Relaxed point defects in AsB2P (Cmmm)

Each is one defect in a periodic cell, named by the atoms that it adds and removes. Nearby atoms may have rearranged, and its site needn't be the most stable one. Unless it was free, the lattice is the bulk crystal's, which may come from another functional.

One interstitial H atom (As16B32HP16, charge +1), loosely relaxed in r2SCAN:
65
Lattice="0 -7.956 -6.5613 0 7.956 -6.5613 8.1815 0 -6.5613" pbc="T T T"
B 8.179 -1.461 -16.406
As 6.68 0.019 -16.404
B 8.175 1.494 -16.404
P 8.149 -5.339 -14.797
B 6.773 -3.92 -14.776
P 8.175 -2.523 -14.763
P 4.143 -1.435 -14.782
B 2.752 -0.019 -14.804
B 5.495 0.009 -14.761
P 4.098 1.427 -14.759
B 6.792 3.982 -14.759
P 8.167 5.404 -14.773
B 7.991 -6.321 -13.123
As 5.592 -3.962 -13.122
B 4.098 -2.488 -13.123
As 1.696 -0.271 -13.123
As 6.689 0.019 -13.122
B 4.08 2.505 -13.123
As 5.589 3.98 -13.123
B 8.172 6.474 -13.123
B 6.773 -3.92 -11.468
P 8.175 -2.523 -11.482
P 4.142 -1.435 -11.463
B 5.495 0.009 -11.484
P 4.098 1.427 -11.487
B 6.792 3.982 -11.487
P 8.167 5.404 -11.473
P 8.149 -5.339 -11.448
B 2.752 -0.019 -11.441
As 5.584 3.984 -9.859
B 4.096 5.455 -9.861
B 4.088 -5.454 -9.841
As 2.581 -3.966 -9.842
As 5.584 -3.972 -9.825
B 4.095 -2.501 -9.823
B 8.18 -1.46 -9.84
As 1.501 0.009 -9.841
As 6.681 0.019 -9.841
B 8.175 1.494 -9.841
B 4.088 2.501 -9.843
As 2.581 3.99 -9.842
B 1.376 -3.955 -8.202
P 4.097 -1.412 -8.197
B 2.711 0.016 -8.201
B 5.484 0.006 -8.202
P 4.09 1.435 -8.199
P 0.007 2.564 -8.198
B 1.383 3.989 -8.202
H 1.064 -6.731 -6.56
As 2.576 -3.964 -6.561
B 4.085 -2.489 -6.562
B 0.005 -1.456 -6.561
As 1.512 0.011 -6.561
As 6.691 0.012 -6.562
B 0.008 1.49 -6.561
B 4.095 2.512 -6.561
As 2.584 3.992 -6.561
B 1.376 -3.955 -4.921
P 4.098 -1.413 -4.926
B 2.711 0.015 -4.921
B 5.485 0.005 -4.922
P 4.091 1.435 -4.924
P 0.007 2.564 -4.924
B 1.383 3.988 -4.921
As 1.501 0.009 -3.282

One interstitial H atom (As16B32HP16, charge -1), loosely relaxed in r2SCAN:
65
Lattice="0 -7.956 -6.5613 0 7.956 -6.5613 8.1815 0 -6.5613" pbc="T T T"
As 6.699 -0.044 -16.413
B 8.155 1.481 -16.414
P 8.103 -5.375 -14.778
B 6.797 -3.88 -14.8
P 4.103 -1.447 -14.789
B 5.512 -0.056 -14.768
B 2.772 -0.015 -14.773
P 4.152 1.398 -14.762
P 8.176 2.549 -14.764
B 6.827 4.014 -14.758
B 7.554 -6.253 -13.125
H 6.423 -5.817 -13.125
As 5.604 -3.913 -13.125
B 4.064 -2.482 -13.125
As 1.604 0.039 -13.124
As 6.707 -0.041 -13.126
B 8.173 1.475 -13.125
B 4.151 2.487 -13.125
As 5.617 4.007 -13.126
P 8.1 -5.375 -11.472
P 4.103 -1.446 -11.461
B 5.512 -0.055 -11.483
B 2.771 -0.015 -11.476
P 4.152 1.398 -11.488
P 8.176 2.549 -11.487
B 6.827 4.014 -11.493
B 6.795 -3.88 -11.45
As 1.536 0.037 -9.863
As 2.6 3.918 -9.852
As 5.61 4.015 -9.867
B 4.069 5.427 -9.86
B 4.16 -5.478 -9.842
As 2.6 -4.037 -9.838
As 5.608 -3.94 -9.821
B 4.069 -2.527 -9.828
B 0.074 -1.474 -9.849
As 6.699 -0.043 -9.838
B 8.156 1.482 -9.836
B 4.16 2.477 -9.846
B 1.385 -4.037 -8.195
P 0.055 -2.542 -8.211
P 4.062 -1.44 -8.208
B 5.486 -0.081 -8.197
B 2.724 0.034 -8.207
P 4.151 1.415 -8.193
B 1.404 3.938 -8.213
P 0.07 5.399 -8.203
As 2.596 -4.042 -6.563
B 4.054 -2.512 -6.563
B 0.067 -1.476 -6.564
As 6.705 -0.144 -6.564
As 1.531 0.033 -6.563
B 4.138 2.522 -6.563
As 2.595 3.97 -6.564
B 0.144 6.474 -6.563
B 1.383 -4.037 -4.933
P 0.054 -2.542 -4.916
P 4.061 -1.441 -4.919
B 5.486 -0.082 -4.93
B 2.724 0.034 -4.92
P 4.151 1.414 -4.933
B 1.404 3.938 -4.915
P 0.07 5.398 -4.925
B 0.073 -1.473 -3.278
As 1.536 0.037 -3.263

One interstitial H atom (As16B32HP16, atomic moments summing to 0.6 μB), relaxed in r2SCAN:
65
Lattice="0 -7.956 -6.5613 0 7.956 -6.5613 8.1815 0 -6.5613" pbc="T T T"
B 8.168 -1.451 -16.409
As 6.683 0.042 -16.407
P 8.138 -5.319 -14.788
B 6.769 -3.918 -14.793
P 8.159 -2.511 -14.766
P 4.175 -1.437 -14.803
B 2.761 -0.062 -14.798
B 5.501 0.027 -14.765
P 4.074 1.42 -14.753
B 6.792 3.965 -14.759
P 8.144 5.403 -14.771
B 8.015 -6.285 -13.123
As 5.604 -3.97 -13.123
B 4.12 -2.479 -13.123
B 8.177 -1.447 -13.123
As 1.776 -0.524 -13.122
As 6.692 0.036 -13.122
B 4.061 2.506 -13.123
As 5.587 3.967 -13.123
B 8.155 6.47 -13.123
P 8.138 -5.318 -11.457
B 6.769 -3.918 -11.452
P 8.159 -2.511 -11.48
B 5.501 0.027 -11.48
P 4.074 1.42 -11.492
B 6.792 3.965 -11.486
P 8.144 5.403 -11.474
P 4.175 -1.437 -11.442
B 2.76 -0.062 -11.447
As 1.506 0.004 -9.856
B 0.006 1.508 -9.856
As 5.583 3.973 -9.866
B 4.118 5.455 -9.871
B 4.072 -5.456 -9.836
As 5.583 -3.983 -9.819
As 2.578 -3.947 -9.838
B 4.117 -2.501 -9.813
B 8.168 -1.451 -9.836
As 6.683 0.042 -9.838
B 4.073 2.5 -9.848
As 2.578 4.009 -9.846
B 1.367 -3.937 -8.203
P 4.109 -1.407 -8.194
B 2.709 0.01 -8.205
B 5.486 0.024 -8.195
P 4.082 1.438 -8.201
P 0.023 2.566 -8.2
B 1.383 4.009 -8.201
H 0.953 -6.806 -6.561
As 2.568 -3.952 -6.561
B 4.093 -2.487 -6.562
As 1.517 0.005 -6.561
As 6.706 0.065 -6.562
B 0.025 1.494 -6.562
B 4.09 2.518 -6.561
As 2.592 4.024 -6.561
B 1.367 -3.937 -4.92
P 4.11 -1.407 -4.929
B 2.709 0.009 -4.918
B 5.486 0.024 -4.928
P 4.082 1.438 -4.922
P 0.023 2.566 -4.923
B 1.383 4.009 -4.922
As 1.506 0.004 -3.266
B 0.007 1.507 -3.267
